Relaxed point defects in Sr3Bi3Th6Sb4Sn2 (P31m)

Each is one defect in a periodic cell, named by the atoms that it adds and removes. Nearby atoms may have rearranged, and its site needn't be the most stable one. Unless it was free, the lattice is the bulk crystal's, which may come from another functional.

One Sr vacancy (Bi9Sb12Sn6Sr8Th18), relaxed in r2SCAN+rVV10:
53
Lattice="11.8967 6.8686 0 -11.8967 6.8686 0 3.9656 6.8686 11.407" pbc="T T T"
Sr 0 0.052 0
Sr -3.915 2.318 0.001
Sr 3.915 2.319 0.001
Sr 7.931 4.579 0.001
Sr -3.92 6.842 0
Sr 3.92 6.842 0
Sr 0 9.1 0.001
Bi 1.284 2.33 2.088
Bi -2.59 4.591 2.088
Bi 5.288 4.589 2.085
Bi 1.305 6.816 2.088
Bi -6.595 6.876 2.069
Bi 9.261 6.864 2.085
Bi 5.287 9.143 2.069
Bi -2.652 9.153 2.085
Bi 1.309 11.456 2.069
Th 2.618 4.56 3.894
Th -1.293 6.856 3.894
Th 6.629 6.874 3.909
Th -5.302 9.172 3.909
Th 2.622 9.157 3.881
Th 10.572 9.19 3.894
Th -1.327 11.428 3.909
Th 6.621 11.429 3.881
Th 2.654 13.757 3.881
Sn 3.966 11.448 5.735
Sb 3.969 6.87 5.763
Sn -0.002 9.162 5.765
Sn 7.928 9.154 5.765
Sn -3.966 11.448 5.765
Sn 11.897 11.448 5.783
Sb 0 13.734 5.763
Sb 7.928 13.739 5.763
Sn 3.97 16.026 5.765
Th 1.306 6.878 7.646
Th -2.629 9.172 7.629
Th -6.605 11.428 7.629
Th 9.253 11.429 7.646
Th -2.663 13.743 7.629
Th 1.338 16.036 7.646
Th 5.285 9.199 7.651
Th 1.358 11.429 7.651
Th 5.253 13.715 7.651
Sb 2.659 9.161 9.346
Sb 6.599 11.46 9.346
Sb 2.639 13.722 9.346
Sb -1.318 11.457 9.369
Sb -5.297 13.736 9.369
Sb 10.561 13.746 9.385
Sb -1.322 16.01 9.385
Sb 6.615 16.019 9.369
Sb 2.658 18.324 9.385
Sr -3.966 11.448 11.402

One Th vacancy (Bi9Sb12Sn6Sr9Th17), relaxed in r2SCAN+rVV10:
53
Lattice="11.8967 6.8686 0 -11.8967 6.8686 0 3.9656 6.8686 11.407" pbc="T T T"
Sr -3.961 2.296 0.003
Sr 0.023 4.545 0.028
Sr -3.978 6.869 0.034
Sr 3.959 6.869 0
Sr -7.943 9.133 0.037
Sr 0.023 9.192 0.028
Sr -3.961 11.441 0.003
Sr 3.954 11.472 0.037
Sr 0.007 13.737 0.036
Bi -2.63 4.579 2.104
Bi 5.288 4.594 2.084
Bi 1.329 6.869 2.095
Bi 9.249 6.869 2.089
Bi 5.288 9.143 2.084
Bi -2.63 9.159 2.104
Bi 1.364 2.203 2.171
Bi -6.651 6.869 2.16
Bi 1.364 11.535 2.171
Th 2.629 4.515 3.889
Th -1.294 6.869 3.912
Th 6.626 6.869 3.916
Th -5.32 9.147 3.887
Th 10.612 9.141 3.911
Th 2.629 9.222 3.889
Th -1.285 11.465 3.911
Th 6.576 11.459 3.887
Sb 3.954 6.869 5.756
Sn 0.001 9.161 5.775
Sn 7.933 9.167 5.761
Sn -3.964 11.439 5.761
Sn 11.898 11.445 5.775
Sn 3.959 11.472 5.757
Sb -0.029 13.737 5.794
Sb 7.934 13.737 5.771
Sn 3.959 16.003 5.757
Th 1.304 6.869 7.635
Th -2.633 9.181 7.637
Th 5.282 9.197 7.61
Th -6.614 11.409 7.61
Th 9.264 11.424 7.637
Th 1.33 11.467 7.609
Th -2.66 13.737 7.63
Th 5.247 13.737 7.617
Th 1.33 16.008 7.609
Sb -5.334 13.737 9.34
Sb 2.641 9.154 9.364
Sb -1.321 11.454 9.383
Sb 6.621 11.453 9.373
Sb 2.639 13.737 9.398
Sb 10.565 13.737 9.378
Sb -1.321 16.02 9.383
Sb 6.621 16.021 9.373
Sb 2.641 18.32 9.364

One Sn vacancy (Bi9Sb12Sn5Sr9Th18), relaxed in r2SCAN+rVV10:
53
Lattice="11.8967 6.8686 0 -11.8967 6.8686 0 3.9656 6.8686 11.407" pbc="T T T"
Sr -3.966 11.448 0.012
Bi 1.301 2.309 2.116
Bi -2.616 4.587 2.116
Bi 5.263 4.586 2.102
Bi 1.315 6.841 2.116
Bi -6.596 6.872 2.084
Bi 9.271 6.886 2.102
Bi -2.638 9.133 2.102
Bi 5.284 9.145 2.084
Bi 1.312 11.457 2.084
Th 2.675 4.563 3.929
Th -1.323 6.904 3.929
Th 10.545 9.139 3.929
Th 2.635 9.179 3.931
Th 6.596 11.43 3.931
Th 2.666 13.734 3.931
Th 6.622 6.873 3.953
Th -5.298 9.167 3.953
Th -1.324 11.434 3.953
Sb 3.954 6.862 5.765
Sn 0 9.14 5.766
Sn 7.947 9.167 5.766
Sn -3.966 11.448 5.769
Sn 3.966 11.448 5.766
Sb 7.943 13.73 5.765
Sb 0 13.751 5.765
Sn 3.95 16.036 5.766
Th 1.325 6.905 7.612
Th -2.635 9.178 7.611
Th 5.297 9.167 7.592
Th -6.596 11.43 7.611
Th 1.325 11.435 7.592
Th 9.22 11.432 7.612
Th -2.665 13.734 7.611
Th 5.275 13.741 7.592
Th 1.352 16.006 7.612
Sb 10.582 13.709 9.342
Sb -1.301 16.047 9.342
Sb 2.616 18.324 9.342
Sb 2.636 9.131 9.357
Sb -1.313 11.456 9.376
Sb 6.636 11.454 9.357
Sb -5.299 13.74 9.376
Sb 2.624 13.757 9.357
Sb 6.612 16.015 9.376
Sr -0.004 9.161 11.404
Sr -3.966 11.448 11.405
Sr 3.966 11.448 11.383
Sr -7.927 13.735 11.403
Sr -0.004 13.735 11.403
Sr 7.931 13.741 11.403
Sr -3.966 16.021 11.404
Sr 3.97 16.029 11.404

One Bi vacancy (Bi8Sb12Sn6Sr9Th18), relaxed in r2SCAN+rVV10:
53
Lattice="11.8967 6.8686 0 -11.8967 6.8686 0 3.9656 6.8686 11.407" pbc="T T T"
Sr -0.003 4.576 0.004
Sr 3.969 6.869 0.004
Sr -0.003 9.161 0.004
Bi 1.349 2.249 2.084
Bi 5.294 4.545 2.085
Bi -2.692 4.598 2.088
Bi 1.331 6.869 2.09
Bi 9.264 6.869 2.077
Bi -2.692 9.139 2.088
Bi 5.294 9.192 2.085
Bi 1.349 11.488 2.084
Th 2.635 4.558 3.932
Th -1.305 6.869 3.933
Th 6.627 6.869 3.911
Th 2.635 9.179 3.932
Th 10.569 9.179 3.914
Th -1.328 11.427 3.914
Th -5.305 9.163 3.965
Th 6.591 11.443 3.965
Th 2.681 13.737 3.96
Sn 7.92 9.178 5.74
Sn -3.977 11.427 5.74
Sb 0.031 13.737 5.735
Sb 3.969 6.869 5.762
Sn -0.002 9.162 5.763
Sn 3.964 11.446 5.764
Sn 11.895 11.444 5.763
Sb 7.932 13.737 5.767
Sn 3.964 16.029 5.764
Th 1.301 6.869 7.614
Th -2.638 9.172 7.611
Th 5.297 9.177 7.612
Th -6.599 11.429 7.612
Th 1.332 11.434 7.613
Th 9.259 11.434 7.611
Th -2.66 13.737 7.581
Th 5.269 13.737 7.609
Th 1.332 16.04 7.613
Sb 2.65 9.153 9.369
Sb -1.327 11.471 9.377
Sb 6.614 11.453 9.384
Sb -5.276 13.737 9.373
Sb 2.63 13.737 9.385
Sb 10.563 13.737 9.371
Sb -1.327 16.003 9.377
Sb 6.614 16.021 9.384
Sb 2.65 18.321 9.369
Sr 3.968 6.869 11.39
Sr 0 9.16 11.392
Sr 7.931 9.158 11.387
Sr -3.966 11.447 11.387
Sr 11.896 11.446 11.392
Sr -0.005 13.737 11.393

One Sb vacancy (Bi9Sb11Sn6Sr9Th18), relaxed in r2SCAN+rVV10:
53
Lattice="11.8967 6.8686 0 -11.8967 6.8686 0 3.9656 6.8686 11.407" pbc="T T T"
Sr 0.002 4.576 0.01
Sr -3.961 6.869 0.004
Sr 3.964 6.869 0.007
Sr 0.002 9.161 0.01
Sr 7.931 9.16 0.006
Sr -3.966 11.446 0.006
Bi 1.318 2.282 2.078
Bi -2.64 4.6 2.08
Bi 5.282 4.585 2.087
Bi -6.597 6.869 2.077
Bi 1.315 6.869 2.083
Bi 9.264 6.869 2.085
Bi -2.64 9.137 2.08
Bi 5.282 9.152 2.087
Bi 1.318 11.455 2.078
Th 2.636 4.56 3.926
Th 6.631 6.869 3.927
Th -5.299 9.174 3.927
Th 2.636 9.177 3.926
Th 10.567 9.17 3.928
Th -1.329 11.436 3.928
Th 6.598 11.431 3.927
Th 2.662 13.737 3.936
Th -1.303 6.869 3.951
Sb 3.963 6.869 5.766
Sn 0.009 9.174 5.783
Sn 7.932 9.161 5.767
Sn -3.964 11.445 5.767
Sn 3.965 11.45 5.774
Sn 11.906 11.432 5.783
Sb 0.002 13.737 5.77
Sb 7.911 13.737 5.785
Sn 3.965 16.025 5.774
Th 1.305 6.869 7.626
Th -2.637 9.179 7.624
Th 5.296 9.177 7.609
Th -6.601 11.428 7.609
Th 1.328 11.423 7.579
Th 9.259 11.427 7.624
Th -2.66 13.737 7.608
Th 5.279 13.737 7.58
Th 1.328 16.051 7.579
Sb 2.639 9.184 9.372
Sb -1.282 11.465 9.371
Sb 6.588 11.48 9.374
Sb -5.296 13.737 9.369
Sb 10.564 13.737 9.379
Sb -1.282 16.009 9.371
Sb 6.588 15.994 9.374
Sb 2.639 18.29 9.372
Sr 3.963 6.869 11.397
Sr 7.934 9.159 11.398
Sr -3.963 11.447 11.398
